Relaxed structures from a DFT study of the aqueous cleavage of the Si-N bond of Si(NH2)3-NHBH2 (a cluster model of SiBN) by acid hydrolysis with H3O⁺; 3 further explicit waters

They can include metastable forms and fragments. Learned potentials proposed many of the starting structures.

The reactants' complex (1 B, 18 H, 4 N, 4 O and 1 Si atoms, charge +1, singlet), relaxed in B3LYP-D4 in a continuum of water:
28
pbc="F F F"
B 2.595 0.417 2.445
N 1.922 -0.767 2.094
Si 0.623 -0.984 0.973
N -0.318 0.577 1.078
N 0.94 -1.059 -0.71
N -0.247 -2.35 1.422
O -1.454 -0.727 -2.186
O -2.9 0.104 -0.011
O -0.953 1.9 -2.839
O 0.77 2.375 -0.765
H 2.225 1.472 1.989
H 3.536 0.37 3.2
H 2.291 -1.631 2.495
H -1.302 0.433 0.744
H 0.091 1.33 0.465
H 1.4 -0.252 -1.136
H 1.391 -1.911 -1.045
H -0.329 -2.656 2.389
H -0.613 -0.97 -1.717
H -1.156 0.941 -2.721
H -0.377 0.954 2.031
H -0.953 -2.769 0.822
H -2.535 -0.286 -0.84
H -3.353 -0.627 0.436
H -0.555 1.97 -3.72
H -1.635 -1.44 -2.817
H 0.168 2.273 -1.545
H 0.729 3.314 -0.531

The products' complex (1 B, 18 H, 4 N, 4 O and 1 Si atoms, charge +1, singlet), relaxed in B3LYP-D4 in a continuum of water:
28
pbc="F F F"
B 0.415 3.494 -0.633
N 1.368 2.627 -0.111
Si -0.737 -0.97 -0.801
N -1.794 0.619 -1.272
N -1.309 -0.862 0.833
N 0.321 -2.544 -0.359
O 0.69 -0.223 -1.216
O -1.569 -1.752 -2.014
O 0.741 0.629 2.11
O 2.25 -1.653 1.656
H 0.702 4.226 -1.553
H -0.702 3.493 -0.165
H 2.331 2.608 -0.439
H -2.802 0.448 -1.188
H -1.586 1.443 -0.697
H -1.271 -1.688 1.429
H -2.172 -0.356 1.029
H -0.234 -3.347 -0.044
H 1.006 -2.327 0.392
H 2.318 -2.182 2.465
H -1.634 0.897 -2.246
H 0.872 -2.869 -1.16
H -1.377 -2.684 -2.188
H 1.788 -0.825 1.93
H 0.489 0.861 3.016
H 0.751 0.746 -1.186
H 1.197 2.018 0.693
H -0.052 0.175 1.72

An intermediate (1 B, 18 H, 4 N, 4 O and 1 Si atoms, charge +1, singlet), relaxed in B3LYP-D4 in a continuum of water:
28
pbc="F F F"
B 1.602 -2.721 0.1
N 0.316 -2.259 -0.152
Si -0.386 -0.586 -0.365
N -0.377 -0.814 -2.332
N -1.12 1.21 -0.67
N -0.435 -0.305 1.589
O 1.157 0.219 -0.431
O -2.041 -1.1 -0.341
O 1.792 2.448 0.959
O -0.755 2.704 1.897
H 1.827 -3.909 0.194
H 2.533 -1.951 0.234
H -0.373 -3.006 -0.249
H 0.561 -0.678 -2.72
H -0.665 -1.765 -2.576
H -2.082 1.169 -1.016
H -0.571 1.737 -1.355
H 0.5 -0.411 1.992
H -1.034 -0.998 2.045
H 1.903 -0.386 -0.294
H -1.003 -0.189 -2.85
H -0.772 0.618 1.889
H -2.212 -1.963 0.056
H -1.115 3.602 1.866
H 2.11 3.113 0.33
H 1.586 1.645 0.41
H 0.189 2.779 1.608
H -1.137 1.797 0.181

An intermediate (1 B, 18 H, 4 N, 4 O and 1 Si atoms, charge +1, singlet), relaxed in B3LYP-D4 in a continuum of water:
28
pbc="F F F"
B 1.824 2.012 -0.276
N 1.34 0.95 0.489
Si 0.622 -0.59 0.005
N -0.557 -0.485 -1.276
N 2.045 -0.908 -1.324
N 1.07 -2.01 0.842
O -2.015 1.956 1.052
O -0.732 -0.306 1.3
O -2.516 -2.218 1.644
O -1.432 2.172 -1.6
H 1.851 1.932 -1.484
H 2.216 3.021 0.266
H 1.32 1.11 1.497
H -0.325 -0.871 -2.19
H -1.51 -0.762 -1.041
H 1.943 -1.807 -1.808
H 2.973 -0.911 -0.889
H 0.636 -2.303 1.712
H 1.804 -2.645 0.545
H -2.503 -2.581 2.544
H -1.607 2.663 1.575
H -0.697 2.768 -1.808
H -1.408 -1.037 1.437
H -1.233 0.573 1.24
H -2.33 -2.978 1.069
H -1.822 2.181 0.105
H -1.028 1.261 -1.572
H 2.073 -0.186 -2.051

An intermediate (1 B, 18 H, 4 N, 4 O and 1 Si atoms, charge +1, singlet), relaxed in B3LYP-D4 in a continuum of water:
28
pbc="F F F"
B 1.511 1.408 0.511
N 0.959 0.149 0.734
Si 0.442 -1.152 -0.361
N -0.42 -0.608 -1.797
N 2.163 -0.917 -1.404
N 0.934 -2.768 -0.051
O -2.314 0.804 0.948
O -1.068 -1.323 0.591
O -1.501 1.882 -1.243
O -1.155 2.112 2.896
H 1.849 1.754 -0.599
H 1.652 2.178 1.438
H 0.662 -0.02 1.695
H -1.35 -1.011 -1.914
H 0.055 -0.647 -2.699
H 2.26 0.022 -1.799
H 2.243 -1.575 -2.186
H 0.384 -3.398 0.526
H 1.755 -3.22 -0.44
H -2.081 1.326 0.097
H -1.872 1.29 1.72
H -0.211 2.216 2.686
H -1.65 -2.053 0.332
H -1.818 -0.133 0.829
H -2.188 2.063 -1.903
H -1.049 1.036 -1.548
H -1.173 1.65 3.749
H 2.982 -1.064 -0.808

An intermediate (1 B, 18 H, 4 N, 4 O and 1 Si atoms, charge +1, singlet), relaxed in B3LYP-D4 in a continuum of water:
28
pbc="F F F"
B -0.072 -1.324 -3.39
N -0.67 -0.674 -2.306
Si 0.07 -0.014 -0.847
N -1.249 -0.975 0.276
N 1.414 0.979 -1.887
N 1.348 -0.848 -0.022
O 1.775 0.598 2.393
O -0.491 1.456 -0.349
O -0.781 -0.042 3.091
O -2.261 1.773 1.703
H -0.759 -1.793 -4.268
H 1.133 -1.423 -3.448
H -1.691 -0.665 -2.313
H -1.118 -0.805 1.286
H -1.204 -1.99 0.135
H 2.017 0.388 -2.468
H 0.961 1.643 -2.522
H 1.149 -1.741 0.428
H 2.269 -0.899 -0.455
H 2.495 0.171 2.88
H -2.196 2.674 2.055
H 0.178 0.186 2.986
H -1.167 1.548 0.367
H 1.714 0.104 1.533
H -0.889 -0.358 4
H -2.215 -0.703 0.064
H 2.029 1.531 -1.281
H -1.789 1.202 2.357
